Relaxed structures: Pbcn Mo2C(101) on I4/mmm WSi2(101)

2 cells of Mo2C(101) on 6 of WSi2(101), with [11-1] along [11-1]; the film is strained by −0.9% and −3.8% in the plane and +2.1% along its normal. The learned potential PET-MAD placed the film on the substrate, for up to three pairs of terminations. DFT then relaxed up to 6 Å on each side of the interface, with the rest of the substrate held and the rest of the film rigid, and the same atoms of each slab alone.

The interface (28 C, 56 Mo, 48 Si and 24 W atoms), relaxed in r2SCAN+rVV10:
156
Lattice="-3.2036 8.4275 0 -8.009 -4.2138 0 0 0 38.4" pbc="T T F"
Si -6.404 -1.161 7.535
Si -3.2 -1.161 7.535
Si -8.005 3.053 7.535
Si -4.802 3.053 7.535
Si -1.598 3.053 7.535
Si -3.2 7.267 7.535
W -8.007 0.613 8.479
W -4.803 0.613 8.479
W -1.599 0.613 8.479
W -9.608 4.827 8.479
W -6.405 4.827 8.479
W -3.201 4.827 8.479
Si -8.006 -1.814 9.376
Si -4.803 -1.814 9.376
Si -9.608 2.4 9.376
Si -6.405 2.4 9.376
Si -3.201 2.4 9.376
Si -4.803 6.614 9.376
Si -6.405 -0.004 10.367
Si -3.202 -0.004 10.367
Si -8.007 4.21 10.367
Si -4.804 4.21 10.367
Si -1.6 4.21 10.367
Si -3.202 8.424 10.367
W -6.407 -2.421 11.398
W -8.009 1.793 11.398
W -4.805 1.793 11.398
W -1.602 1.793 11.398
W -6.407 6.007 11.398
W -3.203 6.007 11.398
Si -8.008 -0.623 12.358
Si -4.805 -0.623 12.358
Si -1.601 -0.623 12.358
Si -9.61 3.591 12.358
Si -6.406 3.591 12.358
Si -3.203 3.591 12.358
Si -9.607 1.188 13.347
Si -4.814 5.41 13.348
Si -8.008 -3.013 13.357
Si -6.407 1.195 13.362
Si -3.21 1.2 13.353
Si -8.027 5.408 13.353
W -3.226 -1.207 14.318
W -8.014 2.989 14.332
W -4.809 2.996 14.322
W -3.201 7.212 14.316
W -6.425 -1.214 14.36
W -1.592 3.004 14.368
Si -1.572 0.598 15.3
Si -6.452 4.804 15.314
Si -3.203 4.779 15.323
Si -8 0.567 15.354
Si -4.816 0.594 15.377
Si -9.626 4.805 15.367
Si -9.652 2.387 16.269
Si -6.351 2.403 16.343
Si -3.203 2.389 16.329
Si -4.87 6.584 16.263
Si -4.829 -1.804 16.355
Si -7.94 -1.811 16.469
W -3.123 -0.047 17.204
W -8.096 4.186 17.239
W -4.824 4.206 17.157
W -3.286 8.313 17.293
W -6.348 0.008 17.389
W -1.585 4.162 17.389
Si -7.951 1.77 17.985
Si -3.358 5.873 18.082
Si -6.472 6.028 18.302
Si -1.939 1.763 18.554
Si -4.833 2.353 18.706
Si -9.707 4.836 19
C -8.374 -3.234 19.449
C -5.888 -0.69 19.586
Mo -4.032 0.162 19.611
Mo -9.558 2.423 19.675
Mo -4.492 7.561 19.719
Mo -6.75 1.203 20.018
C -6.16 3.098 19.977
Mo -2.657 3.799 20.042
C -3.434 5.76 20.029
Mo -7.742 -1.368 20.193
Mo -4.912 -2.426 20.329
Mo -5.356 4.912 20.274
Mo -1.901 1.284 21.271
Mo -10.459 4.553 21.402
Mo -4.687 2.436 21.466
C -1.28 3.237 21.571
Mo -7.469 3.409 21.557
C -3.847 0.571 21.704
C -9.443 2.72 21.717
C -6.786 5.308 21.757
Mo -2.873 -1.221 22.011
Mo -5.732 -0.297 21.951
Mo -8.516 0.874 21.989
Mo -3.328 6.077 22.024
Mo -7.976 -1.674 23.121
Mo -5.095 -2.679 23.198
Mo -2.647 3.65 23.2
Mo -5.492 4.641 23.25
C -6.979 -3.471 23.485
C -7.17 0.181 23.464
C -4.536 2.809 23.506
C -4.771 6.532 23.497
Mo -0.894 0.011 23.764
Mo -3.676 0.96 23.777
Mo -6.492 2.092 23.778
Mo -9.293 3.102 23.772
Mo -3.004 -1.551 24.98
Mo -5.8 -0.418 24.972
Mo -8.61 0.556 24.98
Mo -3.397 5.902 24.972
C -4.944 -2.272 25.266
C -2.312 0.352 25.265
C -7.919 2.459 25.265
C -2.541 4.048 25.266
Mo -6.82 -3.097 25.561
Mo -1.568 2.232 25.554
Mo -4.417 3.224 25.561
Mo -7.175 4.339 25.554
Mo -1.021 -0.346 26.755
Mo -3.757 0.778 26.75
Mo -6.627 1.761 26.755
Mo -9.364 2.885 26.75
C -8.258 -2.69 27.034
C -5.856 3.631 27.034
C -5.636 -0.041 27.066
C -3.233 6.28 27.066
Mo -4.762 -1.891 27.326
Mo -7.568 -0.791 27.308
Mo -2.359 4.43 27.326
Mo -5.166 5.53 27.308
Mo -6.903 -3.278 28.561
Mo -1.663 1.866 28.569
Mo -4.5 3.043 28.561
Mo -7.269 3.973 28.569
C -8.999 -0.448 28.821
C -3.63 1.157 28.817
C -9.237 3.264 28.817
C -6.596 5.873 28.821
Mo -2.671 -0.684 29.059
Mo -8.277 1.423 29.059
Mo -5.511 0.316 29.152
Mo -3.108 6.637 29.152
Mo -4.999 -2.17 30.111
Mo -2.596 4.151 30.111
Mo -7.553 -1.085 30.211
Mo -5.15 5.235 30.211
C -6.989 0.808 30.644
C -4.587 7.129 30.644
Mo -0.758 0.563 30.716
Mo -3.422 1.649 30.739
Mo -6.365 2.67 30.716
Mo -9.028 3.756 30.739
C -6.81 -2.902 30.913
C -4.408 3.419 30.913

The slab of I4/mmm WSi2(101) alone (48 Si and 24 W atoms), relaxed in r2SCAN+rVV10:
72
Lattice="-3.2036 8.4275 0 -8.009 -4.2138 0 0 0 24" pbc="T T F"
Si -6.404 -1.161 6.678
Si -3.2 -1.161 6.678
Si -8.005 3.053 6.678
Si -4.802 3.053 6.678
Si -1.598 3.053 6.678
Si -3.2 7.267 6.678
W -8.007 0.613 7.623
W -4.803 0.613 7.623
W -1.599 0.613 7.623
W -9.608 4.827 7.623
W -6.405 4.827 7.623
W -3.201 4.827 7.623
Si -8.006 -1.814 8.519
Si -4.803 -1.814 8.519
Si -9.608 2.4 8.519
Si -6.405 2.4 8.519
Si -3.201 2.4 8.519
Si -4.803 6.614 8.519
Si -6.405 -0.004 9.511
Si -3.202 -0.004 9.511
Si -8.007 4.21 9.511
Si -4.804 4.21 9.511
Si -1.6 4.21 9.511
Si -3.202 8.424 9.511
W -6.407 -2.421 10.541
W -8.009 1.793 10.541
W -4.805 1.793 10.541
W -1.602 1.793 10.541
W -6.407 6.007 10.541
W -3.203 6.007 10.541
Si -8.008 -0.623 11.501
Si -4.805 -0.623 11.501
Si -1.601 -0.623 11.501
Si -9.61 3.591 11.501
Si -6.406 3.591 11.501
Si -3.203 3.591 11.501
Si -8.014 -3.024 12.5
Si -9.616 1.19 12.5
Si -6.412 1.19 12.5
Si -3.209 1.19 12.5
Si -8.014 5.404 12.5
Si -4.811 5.404 12.5
W -6.409 -1.219 13.471
W -3.205 -1.219 13.471
W -8.011 2.995 13.471
W -4.807 2.994 13.471
W -1.604 2.994 13.471
W -3.205 7.208 13.471
Si -8.008 0.587 14.496
Si -4.805 0.587 14.496
Si -1.601 0.587 14.496
Si -9.61 4.801 14.496
Si -6.407 4.801 14.496
Si -3.203 4.801 14.496
Si -8.012 -1.819 15.502
Si -4.809 -1.819 15.502
Si -9.614 2.395 15.502
Si -6.41 2.395 15.502
Si -3.207 2.394 15.502
Si -4.808 6.608 15.502
W -6.415 -0.047 16.381
W -3.211 -0.047 16.381
W -8.017 4.167 16.381
W -4.813 4.167 16.381
W -1.61 4.166 16.381
W -3.211 8.38 16.381
Si -6.398 -2.493 17.337
Si -8.001 1.72 17.337
Si -4.795 1.72 17.336
Si -1.593 1.72 17.336
Si -6.398 5.934 17.336
Si -3.193 5.934 17.337

The strained slab of Pbcn Mo2C(101) alone (28 C and 56 Mo atoms), relaxed in r2SCAN+rVV10:
84
Lattice="-3.2036 8.4275 0 -8.009 -4.2138 0 0 0 25.6" pbc="T T F"
C -5.998 -0.598 7.086
C -3.595 5.723 7.086
Mo -4.076 0.024 7.337
Mo -9.682 2.13 7.337
C -0.556 0.982 7.425
Mo -6.911 1.255 7.417
C -6.163 3.088 7.426
Mo -4.508 7.576 7.417
Mo -7.78 -1.449 7.835
Mo -5.378 4.871 7.835
Mo -5.158 -2.335 8.005
Mo -2.756 3.985 8.005
Mo -4.728 2.447 8.93
Mo -10.335 4.554 8.93
Mo -1.949 1.347 9.003
Mo -7.555 3.454 9.003
C -3.893 0.582 9.246
C -9.499 2.688 9.246
C -1.244 3.228 9.243
C -6.85 5.335 9.243
Mo -2.872 -1.232 9.486
Mo -5.803 -0.232 9.462
Mo -8.478 0.875 9.486
Mo -3.401 6.088 9.461
Mo -2.704 3.631 10.746
Mo -8.31 5.738 10.746
Mo -7.964 -1.653 10.765
Mo -5.561 4.668 10.765
C -7.001 -3.493 10.998
C -7.197 0.222 11.027
C -4.598 2.828 10.998
C -4.794 6.543 11.027
Mo -0.933 0.027 11.316
Mo -3.726 0.972 11.313
Mo -6.539 2.134 11.316
Mo -9.332 3.079 11.313
Mo -3.046 -1.544 12.518
Mo -5.842 -0.412 12.511
Mo -8.652 0.563 12.518
Mo -3.439 5.909 12.511
C -4.985 -2.265 12.804
C -2.354 0.358 12.804
C -7.961 2.465 12.804
C -2.583 4.055 12.804
Mo -6.862 -3.09 13.1
Mo -1.61 2.239 13.092
Mo -4.459 3.231 13.1
Mo -7.217 4.346 13.092
Mo -1.063 -0.339 14.294
Mo -3.799 0.784 14.289
Mo -6.669 1.767 14.294
Mo -9.405 2.891 14.289
C -8.3 -2.683 14.572
C -5.678 -0.034 14.604
C -5.897 3.637 14.572
C -3.275 6.287 14.604
Mo -7.61 -0.784 14.846
Mo -5.207 5.536 14.846
Mo -4.803 -1.884 14.864
Mo -2.401 4.436 14.864
Mo -6.945 -3.271 16.099
Mo -1.704 1.873 16.107
Mo -4.542 3.05 16.099
Mo -7.311 3.98 16.107
C -9.041 -0.441 16.36
C -3.672 1.163 16.355
C -9.279 3.27 16.355
C -6.638 5.88 16.36
Mo -2.712 -0.678 16.597
Mo -8.319 1.429 16.597
Mo -5.553 0.323 16.69
Mo -3.15 6.644 16.69
Mo -5.041 -2.163 17.649
Mo -2.638 4.157 17.649
Mo -7.595 -1.079 17.75
Mo -5.192 5.242 17.75
C -7.031 0.815 18.183
C -4.628 7.135 18.183
Mo -0.8 0.569 18.254
Mo -3.464 1.656 18.277
Mo -6.407 2.676 18.254
Mo -9.07 3.763 18.277
C -6.852 -2.895 18.451
C -4.449 3.425 18.451

The interface (28 C, 56 Mo, 48 Si and 24 W atoms), relaxed in r2SCAN+rVV10:
156
Lattice="-3.2036 8.4275 0 -8.009 -4.2138 0 0 0 38.4" pbc="T T F"
Si -6.404 -1.161 7.282
Si -3.2 -1.161 7.282
Si -8.005 3.053 7.282
Si -4.802 3.053 7.282
Si -1.598 3.053 7.282
Si -3.2 7.267 7.282
W -8.007 0.613 8.227
W -4.803 0.613 8.227
W -1.599 0.613 8.227
W -9.608 4.827 8.227
W -6.405 4.827 8.227
W -3.201 4.827 8.227
Si -8.006 -1.814 9.123
Si -4.803 -1.814 9.123
Si -9.608 2.4 9.123
Si -6.405 2.4 9.123
Si -3.201 2.4 9.123
Si -4.803 6.614 9.123
Si -6.405 -0.004 10.115
Si -3.202 -0.004 10.115
Si -8.007 4.21 10.115
Si -4.804 4.21 10.115
Si -1.6 4.21 10.115
Si -3.202 8.424 10.115
W -6.407 -2.421 11.145
W -8.009 1.793 11.145
W -4.805 1.793 11.145
W -1.602 1.793 11.145
W -6.407 6.007 11.145
W -3.203 6.007 11.145
Si -8.008 -0.623 12.105
Si -4.805 -0.623 12.105
Si -1.601 -0.623 12.105
Si -9.61 3.591 12.105
Si -6.406 3.591 12.105
Si -3.203 3.591 12.105
Si -8.026 -3.021 13.097
Si -9.632 1.188 13.097
Si -6.402 1.193 13.087
Si -3.188 1.193 13.098
Si -7.996 5.412 13.098
Si -4.801 5.399 13.103
W -8.006 2.992 14.042
W -6.398 -1.217 14.054
W -3.178 -1.221 14.111
W -4.789 2.999 14.084
W -1.607 2.993 14.099
W -3.243 7.205 14.111
Si -8.02 0.586 15.037
Si -4.751 0.576 15.031
Si -9.63 4.817 15.037
Si -1.619 0.573 15.138
Si -6.365 4.807 15.097
Si -3.244 4.784 15.178
Si -7.96 -1.834 16.039
Si -9.669 2.363 15.973
Si -6.392 2.388 16.016
Si -4.739 -1.833 16.118
Si -3.239 2.42 16.13
Si -4.791 6.571 16.228
W -8.063 4.136 16.823
W -6.371 -0.056 16.877
W -9.566 -0.02 16.997
W -3.151 0.024 17.135
W -4.906 4.115 17.125
W -11.101 4.2 17.09
Si -8.085 1.826 17.794
Si -4.875 1.64 17.943
Si -1.521 1.875 17.887
Si -6.467 -2.388 18.148
Si -2.445 6.244 18.446
Si -6.872 5.346 18.48
Mo -4.786 6.605 18.895
C -2.457 -0.092 19.289
Mo -6.944 0.138 19.31
C -5.155 4.616 19.344
Mo -8.809 3.799 19.535
C -7.689 -1.691 19.619
C -7.783 1.984 19.631
Mo -0.377 0.621 19.801
Mo -3.1 1.702 19.812
Mo -5.881 2.806 19.848
Mo -9.126 -1.047 20.941
Mo -3.814 4.395 20.923
Mo -6.185 -2.052 20.993
Mo -6.637 5.328 20.977
C -4.279 -1.283 21.206
C -9.868 0.814 21.211
C -4.447 2.427 21.244
C -10.062 4.462 21.189
Mo -2.395 -0.487 21.432
Mo -2.85 6.817 21.449
Mo -5.205 0.502 21.535
Mo -8.021 1.672 21.594
Mo -8.177 -3.238 22.732
Mo -3.049 1.982 22.739
Mo -5.76 3.109 22.748
Mo -8.645 4.051 22.677
C -6.522 1.203 23.01
C -1.152 2.796 23.006
C -6.769 4.91 23.028
C -4.142 7.524 22.955
Mo -4.38 -1.65 23.312
Mo -7.199 -0.71 23.28
Mo -2.009 4.648 23.302
Mo -4.804 5.615 23.276
Mo -2.302 -0.28 24.476
Mo -5.103 0.863 24.509
Mo -7.901 1.831 24.517
Mo -10.705 2.966 24.473
C -5.797 -1.051 24.787
C -3.166 1.573 24.787
C -8.773 3.68 24.787
C -3.395 5.27 24.787
Mo -6.542 -2.931 25.075
Mo -1.29 2.398 25.083
Mo -4.139 3.389 25.075
Mo -6.896 4.504 25.083
Mo -4.348 -1.475 26.267
Mo -7.1 -0.357 26.274
Mo -1.945 4.846 26.267
Mo -4.697 5.963 26.274
C -7.867 -2.231 26.561
C -2.469 -0.644 26.55
C -8.075 1.462 26.55
C -5.464 4.09 26.561
Mo -0.53 0.077 26.856
Mo -3.337 1.2 26.869
Mo -6.136 2.184 26.856
Mo -8.943 3.307 26.869
Mo -6.465 -2.565 28.083
Mo -1.23 2.593 28.066
Mo -4.062 3.756 28.083
Mo -6.836 4.7 28.066
C -4.511 -1.847 28.327
C -2.109 4.473 28.327
C -4.684 1.819 28.372
C -10.29 3.926 28.372
Mo -2.579 -1.091 28.615
Mo -5.516 -0.024 28.646
Mo -8.185 1.015 28.615
Mo -3.113 6.297 28.646
Mo -0.502 0.434 29.712
Mo -6.109 2.541 29.712
Mo -3.148 1.388 29.762
Mo -8.754 3.495 29.762
Mo -4.575 -2.236 30.32
Mo -7.387 -1.276 30.265
C -6.666 0.638 30.286
C -1.349 2.247 30.335
Mo -2.172 4.084 30.32
C -6.955 4.354 30.335
Mo -4.985 5.045 30.265
C -4.263 6.959 30.286
Mo -2.711 -0.726 31.168
Mo -8.317 1.381 31.168

The strained slab of Pbcn Mo2C(101) alone (28 C and 56 Mo atoms), relaxed in r2SCAN+rVV10:
84
Lattice="-3.2036 8.4275 0 -8.009 -4.2138 0 0 0 25.6" pbc="T T F"
C -2.099 -0.017 6.796
C -7.706 2.091 6.796
Mo -6.831 0.312 7.036
Mo -4.428 6.633 7.036
C -7.509 -1.579 7.058
C -5.106 4.742 7.057
Mo -8.238 -3.409 7.427
Mo -5.835 2.912 7.427
Mo -2.924 1.647 7.545
Mo -8.531 3.754 7.545
Mo -8.973 -0.981 8.515
Mo -6.57 5.339 8.515
Mo -6.114 -1.998 8.584
Mo -3.712 4.323 8.584
C -4.213 -1.252 8.746
C -9.82 0.855 8.746
C -4.431 2.417 8.805
C -10.037 4.524 8.805
Mo -2.331 -0.451 8.959
Mo -5.184 0.539 9.032
Mo -7.937 1.656 8.959
Mo -2.781 6.859 9.033
Mo -8.143 -3.223 10.315
Mo -2.997 2.046 10.309
Mo -5.741 3.098 10.315
Mo -8.603 4.153 10.309
C -6.495 1.211 10.541
C -4.092 7.532 10.541
C -1.087 2.835 10.568
C -6.694 4.942 10.567
Mo -7.139 -0.691 10.846
Mo -4.737 5.63 10.846
Mo -4.338 -1.629 10.873
Mo -1.936 4.692 10.873
Mo -2.263 -0.249 12.051
Mo -5.06 0.894 12.085
Mo -7.869 1.858 12.051
Mo -10.666 3.001 12.085
C -5.747 -1.018 12.355
C -3.116 1.606 12.355
C -8.722 3.713 12.355
C -3.345 5.303 12.355
Mo -6.491 -2.898 12.643
Mo -4.089 3.422 12.643
Mo -1.24 2.43 12.651
Mo -6.846 4.537 12.651
Mo -4.298 -1.442 13.835
Mo -7.05 -0.324 13.842
Mo -1.895 4.879 13.835
Mo -4.647 5.996 13.842
C -7.817 -2.198 14.13
C -2.419 -0.612 14.119
C -8.025 1.495 14.119
C -5.414 4.122 14.13
Mo -0.48 0.11 14.425
Mo -3.287 1.232 14.437
Mo -6.086 2.217 14.425
Mo -8.893 3.339 14.437
Mo -1.18 2.626 15.634
Mo -6.786 4.733 15.634
Mo -6.415 -2.532 15.652
Mo -4.012 3.789 15.652
C -4.461 -1.814 15.896
C -4.634 1.852 15.941
C -10.24 3.959 15.941
C -2.058 4.506 15.896
Mo -2.529 -1.059 16.184
Mo -5.465 0.009 16.215
Mo -8.135 1.048 16.184
Mo -3.063 6.33 16.215
Mo -0.452 0.467 17.281
Mo -3.097 1.421 17.331
Mo -6.058 2.574 17.281
Mo -8.704 3.528 17.331
Mo -7.337 -1.243 17.834
Mo -4.934 5.078 17.834
Mo -4.525 -2.203 17.888
C -6.616 0.671 17.854
C -1.298 2.28 17.903
Mo -2.122 4.117 17.888
C -6.905 4.386 17.903
C -4.213 6.992 17.854
Mo -2.66 -0.693 18.737
Mo -8.267 1.413 18.737

The interface (28 C, 56 Mo, 48 Si and 24 W atoms), relaxed in r2SCAN+rVV10:
156
Lattice="-3.2036 8.4275 0 -8.009 -4.2138 0 0 0 38.4" pbc="T T F"
Si -6.404 -1.161 7.331
Si -3.2 -1.161 7.331
Si -8.005 3.053 7.331
Si -4.802 3.053 7.331
Si -1.598 3.053 7.331
Si -3.2 7.267 7.331
W -8.007 0.613 8.276
W -4.803 0.613 8.276
W -1.599 0.613 8.276
W -9.608 4.827 8.276
W -6.405 4.827 8.276
W -3.201 4.827 8.276
Si -8.006 -1.814 9.172
Si -4.803 -1.814 9.172
Si -9.608 2.4 9.172
Si -6.405 2.4 9.172
Si -3.201 2.4 9.172
Si -4.803 6.614 9.172
Si -6.405 -0.004 10.163
Si -3.202 -0.004 10.163
Si -8.007 4.21 10.163
Si -4.804 4.21 10.163
Si -1.6 4.21 10.163
Si -3.202 8.424 10.163
W -6.407 -2.421 11.194
W -8.009 1.793 11.194
W -4.805 1.793 11.194
W -1.602 1.793 11.194
W -6.407 6.007 11.194
W -3.203 6.007 11.194
Si -8.008 -0.623 12.154
Si -4.805 -0.623 12.154
Si -1.601 -0.623 12.154
Si -9.61 3.591 12.154
Si -6.406 3.591 12.154
Si -3.203 3.591 12.154
Si -8.012 -3.03 13.133
Si -9.62 1.198 13.145
Si -6.4 1.188 13.149
Si -3.232 1.187 13.146
Si -8.006 5.395 13.156
Si -4.83 5.398 13.152
W -6.389 -1.231 14.128
W -3.225 -1.228 14.141
W -8.007 2.988 14.135
W -4.825 2.985 14.149
W -1.622 2.989 14.088
W -3.223 7.202 14.123
Si -7.972 0.591 15.092
Si -1.655 0.569 15.088
Si -9.591 4.775 15.119
Si -3.244 4.798 15.101
Si -4.81 0.563 15.188
Si -6.423 4.765 15.208
Si -8.055 -1.799 15.988
Si -3.223 2.36 16.149
Si -4.901 6.551 16.133
Si -4.708 -1.856 16.231
Si -9.583 2.387 16.155
Si -6.438 2.368 16.209
W -1.608 4.184 16.91
W -3.313 8.33 16.938
W -6.419 -0.074 17.065
W -3.177 0.006 17.149
W -8.038 4.144 17.122
W -4.77 4.12 17.098
Si -6.686 -2.617 17.728
Si -1.454 1.8 17.924
Si -3.355 6.059 17.965
Si -4.827 1.65 18.094
Si -8.037 1.552 18.321
Mo -4.978 -1.768 19.002
Si -5.807 5.531 18.962
Mo -2.413 4.179 19.292
Mo -7.934 4.001 19.85
Mo -7.559 -3.247 19.998
Mo -2.42 1.701 20.102
Mo -5.082 3.071 20.107
C -6.759 -1.398 20.207
C -9.839 3.386 20.247
Mo -6.387 0.567 20.252
C -4.385 1.045 20.252
C -4.285 4.844 20.263
Mo -3.287 -0.748 20.501
Mo -3.707 6.736 20.49
Mo -9.038 1.532 20.758
Mo -8.282 -1.15 21.681
Mo -5.478 -2.104 21.757
Mo -5.854 5.16 21.787
Mo -3.073 4.153 21.885
C -7.562 0.754 22.015
C -7.783 4.482 22.006
C -5.161 7.074 22.03
C -2.219 2.281 22.128
Mo -1.195 0.508 22.344
Mo -4.177 1.507 22.301
Mo -9.708 3.72 22.337
Mo -6.859 2.663 22.369
Mo -3.432 -0.894 23.53
Mo -9.035 1.192 23.549
Mo -6.366 0.091 23.594
Mo -3.908 6.414 23.596
C -5.319 -1.698 23.832
C -5.553 1.956 23.851
C -11.139 4.075 23.852
C -2.915 4.586 23.9
Mo -7.265 -2.426 24.119
Mo -2.072 2.704 24.149
Mo -4.888 3.875 24.116
Mo -7.66 4.864 24.114
Mo -1.371 0.221 25.34
Mo -4.167 1.354 25.332
Mo -6.977 2.328 25.34
Mo -9.774 3.461 25.332
C -8.689 -2.09 25.625
C -3.311 -0.5 25.625
C -8.917 1.607 25.625
C -6.286 4.231 25.625
Mo -5.187 -1.324 25.921
Mo -7.945 -0.209 25.913
Mo -2.784 4.996 25.921
Mo -5.542 6.111 25.913
Mo -7.414 -2.782 27.121
Mo -2.132 2.561 27.097
Mo -5.011 3.538 27.121
Mo -7.739 4.667 27.097
C -6.625 -0.923 27.421
C -4.004 1.735 27.418
C -9.611 3.841 27.418
C -4.222 5.398 27.421
Mo -3.118 -0.118 27.678
Mo -5.928 0.97 27.664
Mo -8.724 1.988 27.678
Mo -3.525 7.291 27.664
Mo -8.058 -0.584 28.942
Mo -5.656 5.737 28.942
Mo -5.253 -1.58 28.953
Mo -2.851 4.741 28.953
C -1.778 -0.771 29.167
C -7.384 1.336 29.167
C -1.975 2.913 29.274
C -7.581 5.02 29.274
Mo -1.045 1.116 29.358
Mo -6.651 3.223 29.358
Mo -3.838 2.087 29.467
Mo -9.445 4.194 29.467
Mo -3.429 -0.398 30.439
Mo -9.035 1.709 30.439
Mo -5.974 0.767 30.554
Mo -3.571 7.087 30.554
C -7.762 -3.667 30.915
C -5.359 2.654 30.915
Mo -7.052 -1.814 31.013
Mo -4.65 4.507 31.013
C -5.187 -1.124 31.118
C -2.784 5.197 31.118

The strained slab of Pbcn Mo2C(101) alone (28 C and 56 Mo atoms), relaxed in r2SCAN+rVV10:
84
Lattice="-3.2036 8.4275 0 -8.009 -4.2138 0 0 0 25.6" pbc="T T F"
Mo -5.144 -2.083 6.879
Mo -2.741 4.238 6.879
C -4.359 1.088 7.544
C -9.965 3.194 7.544
C -6.919 -1.509 7.714
Mo -2.474 1.843 7.688
Mo -8.08 3.95 7.688
C -4.516 4.812 7.713
Mo -7.72 -3.417 7.775
Mo -5.317 2.904 7.775
Mo -3.588 -0.704 8.34
Mo -6.142 0.301 8.335
Mo -9.195 1.403 8.34
Mo -3.739 6.622 8.335
Mo -8.327 -1.211 9.32
Mo -5.925 5.11 9.32
Mo -5.574 -2.229 9.395
Mo -3.171 4.092 9.395
C -7.696 0.713 9.669
C -2.26 2.244 9.681
C -7.867 4.351 9.681
C -5.294 7.033 9.669
Mo -1.254 0.467 9.924
Mo -6.861 2.574 9.924
Mo -4.172 1.451 9.966
Mo -9.778 3.558 9.966
Mo -3.5 -0.985 11.164
Mo -6.362 0.024 11.165
Mo -9.106 1.122 11.164
Mo -3.96 6.344 11.165
C -5.393 -1.793 11.484
C -5.598 1.904 11.459
C -2.99 4.528 11.484
C -3.196 8.224 11.459
Mo -7.348 -2.496 11.727
Mo -2.108 2.678 11.737
Mo -4.945 3.825 11.727
Mo -7.714 4.785 11.737
Mo -1.441 0.142 12.958
Mo -4.238 1.274 12.95
Mo -7.048 2.249 12.958
Mo -9.844 3.381 12.95
C -8.759 -2.169 13.243
C -3.381 -0.579 13.243
C -8.987 1.528 13.243
C -6.356 4.151 13.243
Mo -5.257 -1.404 13.539
Mo -8.015 -0.289 13.531
Mo -2.855 4.917 13.539
Mo -5.612 6.032 13.531
Mo -7.484 -2.862 14.739
Mo -2.203 2.481 14.714
Mo -5.081 3.459 14.739
Mo -7.809 4.588 14.714
C -6.695 -1.002 15.039
C -4.074 1.655 15.036
C -9.681 3.762 15.036
C -4.292 5.318 15.039
Mo -3.188 -0.198 15.296
Mo -5.998 0.891 15.282
Mo -8.794 1.909 15.296
Mo -3.595 7.212 15.282
Mo -5.324 -1.659 16.57
Mo -8.129 -0.663 16.56
Mo -2.921 4.661 16.57
Mo -5.726 5.657 16.56
C -1.848 -0.851 16.785
C -7.454 1.256 16.785
C -2.045 2.834 16.892
C -7.652 4.94 16.892
Mo -1.115 1.037 16.976
Mo -6.722 3.143 16.976
Mo -3.909 2.008 17.085
Mo -9.515 4.115 17.085
Mo -3.499 -0.477 18.057
Mo -9.106 1.629 18.057
Mo -6.044 0.687 18.172
Mo -3.641 7.008 18.172
C -7.832 -3.746 18.533
C -5.43 2.575 18.533
Mo -7.123 -1.893 18.631
Mo -4.72 4.427 18.631
C -5.257 -1.203 18.736
C -2.855 5.117 18.736
